Relaxed surfaces of Ta5AlSb2 (I4/mcm)

Miller indices refer to the conventional cell with roughly a = 10.5 Å, c = 5.2 Å. A slab's termination, or an adsorbate's site, needn't be the most stable one. Unless it was free, the lattice is the bulk crystal's, which may come from another functional.

A (100) slab (4 Al, 8 Sb and 20 Ta atoms), relaxed in PBEsol:
32
Lattice="5.2199 0 0 0 10.458 0 0 0 24.7756" pbc="T T F"
Ta 0 0.722 7.935
Sb 0 3.511 7.864
Sb 2.61 6.947 7.864
Ta 2.61 9.736 7.935
Ta 2.61 2.104 8.889
Ta 0 8.354 8.889
Ta 1.305 5.229 9.774
Ta 3.915 5.229 9.774
Al 1.305 0 10.076
Al 3.915 0 10.076
Ta 0 2.312 10.498
Ta 2.61 8.146 10.498
Sb 2.61 3.328 11.432
Sb 0 7.131 11.432
Ta 2.61 0.69 12.321
Ta 0 9.768 12.321
Ta 0 4.539 12.455
Ta 2.61 5.919 12.455
Sb 0 1.901 13.344
Sb 2.61 8.557 13.344
Ta 2.61 2.917 14.278
Ta 0 7.541 14.278
Al 1.305 5.229 14.699
Al 3.915 5.229 14.699
Ta 1.305 0 15.001
Ta 3.915 0 15.001
Ta 0 3.125 15.887
Ta 2.61 7.333 15.887
Ta 2.61 4.507 16.841
Ta 0 5.951 16.841
Sb 2.61 1.718 16.911
Sb 0 8.74 16.911

A (110) slab (4 Al, 8 Sb and 20 Ta atoms), relaxed in PBEsol with the first 11 atoms held:
32
Lattice="5.2199 0 0 2.61 7.3949 0 0 0 28.1643" pbc="T T F"
Ta 2.61 2.172 12.261
Sb 5.22 3.697 12.337
Ta 2.61 5.223 12.261
Ta 5.22 1.114 13.319
Ta 5.22 6.281 13.319
Sb 2.61 1.19 14.845
Ta 1.305 3.697 14.845
Ta 3.915 3.697 14.845
Sb 2.61 6.205 14.845
Ta 5.22 1.114 16.371
Ta 5.22 6.281 16.371
Sb 5.22 1.213 7.228
Sb 5.22 6.182 7.228
Ta 1.31 3.697 7.72
Ta 3.91 3.697 7.72
Ta 2.61 1.11 8.898
Ta 2.61 6.284 8.898
Ta 5.22 2.142 10.002
Ta 5.22 5.253 10.002
Sb 2.61 3.697 10.066
Al 1.305 0 11.115
Al 3.915 0 11.115
Sb 5.22 3.697 17.415
Ta 2.61 2.232 17.551
Ta 2.61 5.163 17.551
Al 1.305 0 18.383
Al 3.915 0 18.383
Ta 5.22 1.966 19.628
Ta 5.22 5.428 19.628
Sb 2.61 3.697 20.123
Ta 2.61 0.718 20.532
Ta 2.61 6.677 20.532

A (101) slab (6 Al, 12 Sb and 30 Ta atoms), relaxed in PBEsol:
48
Lattice="7.842 0 0 0.8687 7.7937 0 0 0 28.2431" pbc="T T F"
Sb 5.624 2.679 7.684
Sb 0.603 5.125 7.871
Al 1.319 1.154 8.103
Ta 3.912 0.515 8.194
Ta 5.664 5.481 8.22
Ta 2.974 3.391 8.415
Ta 7.504 7.77 8.679
Ta 2.796 6.393 9.148
Ta 7.673 2.89 9.738
Ta 4.84 4.089 10.359
Ta 2.885 1.566 10.505
Sb 5.14 6.887 10.541
Al 0.499 0.373 10.642
Ta 7.704 5.834 10.721
Sb 2.013 4.141 11.029
Ta 5.836 1.267 11.239
Ta 2.868 6.495 12.229
Sb 6.709 3.622 12.484
Ta 1.018 1.939 12.852
Ta 3.963 3.536 12.943
Al 8.22 7.411 12.923
Ta 5.782 6.164 13.187
Sb 3.518 0.782 13.3
Ta 1.015 4.835 13.791
Ta 5.958 1.404 14.452
Sb 3.455 5.457 14.944
Ta 1.191 0.075 15.056
Ta 3.011 2.704 15.3
Al 7.464 6.622 15.32
Ta 5.956 4.301 15.391
Sb 8.106 2.617 15.759
Ta 4.974 7.538 16.014
Ta 1.138 4.972 17.004
Sb 4.96 2.098 17.214
Ta 7.112 0.405 17.522
Al 6.474 5.866 17.601
Ta 4.089 4.673 17.738
Sb 2.702 7.146 17.702
Ta 2.133 2.151 17.884
Ta 7.143 3.349 18.505
Ta 5.046 7.64 19.095
Ta 8.18 6.263 19.565
Ta 3.999 2.848 19.828
Ta 1.31 0.758 20.023
Ta 3.062 5.724 20.049
Al 5.654 5.086 20.14
Sb 6.37 1.114 20.372
Sb 1.349 3.56 20.559

A (211) slab (6 Al, 12 Sb and 30 Ta atoms), relaxed in PBEsol:
48
Lattice="7.842 0 0 -2.606 10.45 0 0 0 24.7991" pbc="T T F"
Ta 5.946 4.222 7.801
Al -0.005 6.061 7.89
Sb 2.795 8.152 7.903
Ta 5.349 7.081 7.984
Ta -0.083 8.822 8.014
Sb 2.061 1.241 8.154
Ta 4.74 0.251 8.573
Sb 3.38 5.059 8.562
Sb 6.855 1.96 8.982
Ta 5.211 9.709 8.996
Ta 0.929 3.95 9.22
Ta 4.09 2.561 9.791
Al -1.143 7.716 10.114
Ta 5.93 5.141 10.167
Ta 1.327 6.683 10.239
Ta 0.257 10.01 10.469
Ta 4.004 7.422 10.695
Ta 5.825 0.263 11.047
Ta 0.974 1.771 11.033
Ta 3.039 4.389 11.424
Al -2.199 9.525 11.612
Sb 0.276 4.614 11.92
Ta 5.887 2.927 12.073
Sb 1.864 8.67 12.329
Sb 3.372 1.78 12.47
Ta -0.651 7.523 12.726
Sb 4.96 5.836 12.879
Al 7.435 0.925 13.187
Ta 2.197 6.061 13.375
Ta 4.262 8.679 13.766
Ta -0.589 10.187 13.752
Ta 1.232 3.028 14.104
Ta 4.979 0.44 14.331
Ta 3.909 3.767 14.561
Ta -0.694 5.308 14.632
Al 6.379 2.734 14.686
Ta 1.146 7.889 15.008
Ta 4.307 6.5 15.579
Ta 0.025 0.741 15.803
Sb -1.619 8.49 15.817
Sb 1.856 5.391 16.237
Ta 0.496 10.199 16.226
Sb 3.175 9.209 16.645
Ta 5.319 1.628 16.785
Ta -0.113 3.369 16.815
Sb 2.442 2.298 16.896
Al 5.241 4.388 16.909
Ta -0.71 6.228 16.998

A (110) slab (8 Al, 16 Sb and 40 Ta atoms), relaxed in PBEsol:
64
Lattice="5.2199 0 0 0 14.7899 0 0 0 29.6899" pbc="T T F"
Sb 2.61 8.588 7.203
Sb 2.61 13.597 7.203
Ta 1.321 11.092 7.77
Ta 3.899 11.092 7.77
Ta 0 8.373 9.029
Ta 0 13.812 9.029
Ta 2.61 0.78 9.156
Ta 2.61 6.615 9.156
Sb 2.61 3.697 9.506
Ta 2.61 9.484 9.995
Ta 2.61 12.701 9.995
Ta 0 2.008 10.07
Ta 0 5.387 10.07
Sb 0 11.092 10.106
Al 1.297 7.442 11.267
Al 3.923 7.442 11.267
Al 1.297 14.743 11.267
Al 3.923 14.743 11.267
Ta 2.61 2.223 12.084
Ta 2.61 5.172 12.084
Sb 0 3.697 12.252
Sb 2.61 11.092 12.32
Ta 0 9.556 12.354
Ta 0 12.629 12.354
Ta 0 1.126 13.335
Ta 0 6.269 13.335
Ta 2.61 8.552 13.4
Ta 2.61 13.632 13.4
Sb 2.61 1.208 14.743
Sb 2.61 6.187 14.743
Ta 1.295 3.697 14.806
Ta 3.925 3.697 14.806
Sb 0 8.603 14.946
Ta 1.315 11.092 14.884
Ta 3.905 11.092 14.884
Sb 0 13.582 14.946
Ta 0 1.157 16.29
Ta 0 6.238 16.29
Ta 2.61 8.521 16.355
Ta 2.61 13.664 16.355
Ta 2.61 2.161 17.336
Ta 2.61 5.234 17.336
Sb 0 3.697 17.37
Sb 2.61 11.092 17.438
Ta 0 9.618 17.606
Ta 0 12.567 17.606
Al 1.313 0.047 18.423
Al 3.907 0.047 18.423
Al 1.313 7.348 18.423
Al 3.907 7.348 18.423
Sb 2.61 3.697 19.584
Ta 2.61 9.403 19.62
Ta 2.61 12.782 19.62
Ta 0 2.089 19.694
Ta 0 5.306 19.694
Sb 0 11.092 20.184
Ta 0 8.175 20.534
Ta 0 14.01 20.534
Ta 2.61 0.978 20.66
Ta 2.61 6.417 20.66
Ta 1.289 3.697 21.92
Ta 3.931 3.697 21.92
Sb 0 1.193 22.487
Sb 0 6.202 22.487
